Relaxed structures: Fm-3m ThSe(100) on Pm-3m FeCo(110)

2 cells of ThSe(100) on 3 of FeCo(110), with [011] along [1-10]; the film is strained by +1.2% and −4.6% in the plane and +1.0% along its normal. The learned potential PET-MAD placed the film on the substrate, for up to three pairs of terminations. DFT then relaxed up to 6 Å on each side of the interface, with the rest of the substrate held and the rest of the film rigid, and the same atoms of each slab alone.

The interface (18 Co, 18 Fe, 8 Se and 8 Th atoms), relaxed in r2SCAN+rVV10:
52
Lattice="0 3.9993 0 -8.4838 0 0 0 0 35.84" pbc="T T F"
Co -7.07 0 6.995
Co -4.242 0 6.995
Co -1.414 0 6.995
Fe -5.656 2 6.995
Fe -2.828 2 6.995
Fe 0 2 6.995
Fe -5.656 0 8.995
Fe -2.828 0 8.995
Fe 0 0 8.995
Co -7.07 2 8.995
Co -4.242 2 8.995
Co -1.414 2 8.995
Co -7.07 0 10.994
Co -4.242 0 10.994
Co -1.414 0 10.994
Fe -5.656 2 10.994
Fe -2.828 2 10.994
Fe 0 2 10.994
Fe -8.482 0.001 12.993
Fe -5.656 0.001 12.988
Fe -2.829 0.001 12.993
Co -7.074 2.001 12.984
Co -4.238 2.001 12.984
Co -1.414 2.002 12.983
Fe -5.656 1.999 14.965
Fe -2.814 1.999 14.982
Fe -0.014 1.999 14.982
Co -7.064 3.999 14.989
Co -4.248 3.999 14.989
Co -1.414 3.998 14.994
Co -7.083 1.999 16.86
Co -4.229 1.999 16.86
Co -1.414 1.998 16.96
Fe -8.449 3.999 17.01
Fe -2.863 3.999 17.01
Fe -5.656 3.999 17.119
Se -1.414 0.005 19.214
Th -7.781 2.004 19.543
Th -3.531 2.004 19.543
Se -5.656 0.004 19.663
Th -1.409 0.004 22.291
Th -5.65 0.004 22.542
Se -7.79 2.004 22.752
Se -3.511 2.004 22.752
Se -5.648 0.004 25.409
Se -1.406 0.004 25.409
Th -7.77 2.003 25.816
Th -3.528 2.003 25.816
Th -5.643 3.985 28.296
Th -1.401 3.985 28.296
Se -7.763 1.988 28.948
Se -3.521 1.988 28.948

The strained slab of Fm-3m ThSe(100) alone (8 Se and 8 Th atoms), relaxed in r2SCAN+rVV10:
16
Lattice="0 3.9993 0 -8.4838 0 0 0 0 23.04" pbc="T T F"
Se -5.648 0.03 6.684
Se -1.407 0.03 6.683
Th -7.77 2.03 7.357
Th -3.527 2.03 7.357
Th -5.646 0.032 9.864
Th -1.405 0.032 9.864
Se -7.768 2.032 10.317
Se -3.526 2.032 10.317
Se -5.646 0.034 12.884
Se -1.404 0.034 12.884
Th -7.768 2.033 13.291
Th -3.526 2.033 13.291
Th -5.64 0.016 15.771
Th -1.398 0.016 15.771
Se -7.761 2.019 16.423
Se -3.519 2.019 16.423
